Relaxed crystal structures

ScIr2O6 (P21/m), relaxed in r2SCAN:
{"group": "P2_1/m", "cell": {"a": 4.68, "b": 8.843, "c": 4.872, "beta": 90.61}, "sites": [["Sc", "2e", 0.0149, 0.25, 0.2114], ["Ir", "4f", 0.4977, 0.0775, 0.7207], ["O", "2e", 0.2763, 0.25, 0.5588], ["O", "2e", 0.716, 0.25, 0.876], ["O", "4f", 0.2389, 0.5839, 0.5908], ["O", "4f", 0.28, 0.0797, 0.0619]]}
